Relaxed surfaces of MgHg3S4 (P-43m)

Miller indices refer to the conventional cell with roughly a = 5.9 Å. A slab's termination, or an adsorbate's site, needn't be the most stable one. Unless it was free, the lattice is the bulk crystal's, which may come from another functional.

A (100) slab (9 Hg, 3 Mg and 12 S atoms), relaxed in r2SCAN+rVV10:
24
Lattice="5.8302 0 0 0 5.8302 0 0 0 31.8105" pbc="T T F"
Hg 2.915 0 8.39
S 4.617 1.577 8.588
S 1.213 4.253 8.588
Hg 2.915 2.915 10.036
Mg 0 0 10.075
S 1.456 1.378 11.492
S 4.374 4.452 11.492
Hg 0 2.915 12.883
Hg 2.915 0 13.101
S 4.455 1.447 14.493
S 1.376 4.383 14.493
Mg 0 0 15.905
Hg 2.915 2.915 15.905
S 1.447 1.376 17.318
S 4.383 4.455 17.318
Hg 0 2.915 18.709
Hg 2.915 0 18.928
S 4.452 1.456 20.319
S 1.378 4.374 20.319
Mg 0 0 21.736
Hg 2.915 2.915 21.775
S 1.577 1.213 23.223
S 4.253 4.617 23.223
Hg 0 2.915 23.42

A (100) slab (9 Hg, 3 Mg and 12 S atoms), relaxed in r2SCAN+rVV10 with the first 12 atoms held:
24
Lattice="5.8302 0 0 0 5.8302 0 0 0 30.3987" pbc="T T F"
S 4.418 1.412 11.578
S 1.412 4.418 11.578
Mg 0 0 12.99
Hg 2.915 2.915 12.99
S 1.412 1.412 14.402
S 4.418 4.418 14.402
Hg 2.915 0 15.905
Hg 0 2.915 15.905
S 4.418 1.412 17.409
S 1.412 4.418 17.409
Mg 0 0 18.82
Hg 2.915 2.915 18.82
Hg 2.915 2.915 5.642
Mg 0 0 8.374
S 1.618 1.618 8.525
S 4.212 4.212 8.525
Hg 2.915 0 10.047
Hg 0 2.915 10.047
S 1.446 1.446 20.23
S 4.384 4.384 20.23
Hg 2.915 0 21.788
Hg 0 2.915 21.788
S 5.092 0.738 23.175
S 0.738 5.092 23.175

A (210) slab (12 Hg, 4 Mg and 16 S atoms), relaxed in r2SCAN+rVV10 with the first 14 atoms held:
32
Lattice="5.8302 0 0 0 13.0366 0 0 0 26.053" pbc="T T F"
Hg 2.915 3.911 11.071
Mg 0 10.429 11.071
S 4.418 12.323 11.702
S 1.412 5.846 11.784
Hg 0 1.304 12.375
Hg 2.915 7.822 12.375
S 4.418 3.321 13.047
S 1.412 9.798 12.965
Mg 0 5.215 13.678
Hg 2.915 11.733 13.678
S 4.418 7.109 14.31
S 1.412 0.631 14.392
Hg 2.915 2.607 14.982
Hg 0 9.126 14.982
S 4.168 0.904 7.743
Hg 5.742 12.305 8.262
Mg 5.347 2.617 8.991
S 4.213 4.673 8.999
S 1.492 10.819 9.11
Hg 2.827 12.867 9.781
Hg 5.325 6.518 10.229
S 1.402 1.941 10.331
S 4.259 8.701 10.383
S 1.242 4.413 15.629
S 4.407 11.176 15.688
Hg 2.448 6.516 15.767
Mg 5.783 0.106 16.298
S 4.579 2.135 16.949
Hg 2.443 10.4 17.02
S 1.27 8.301 17.069
Hg 2.894 0.771 17.783
S 1.197 12.283 18.258
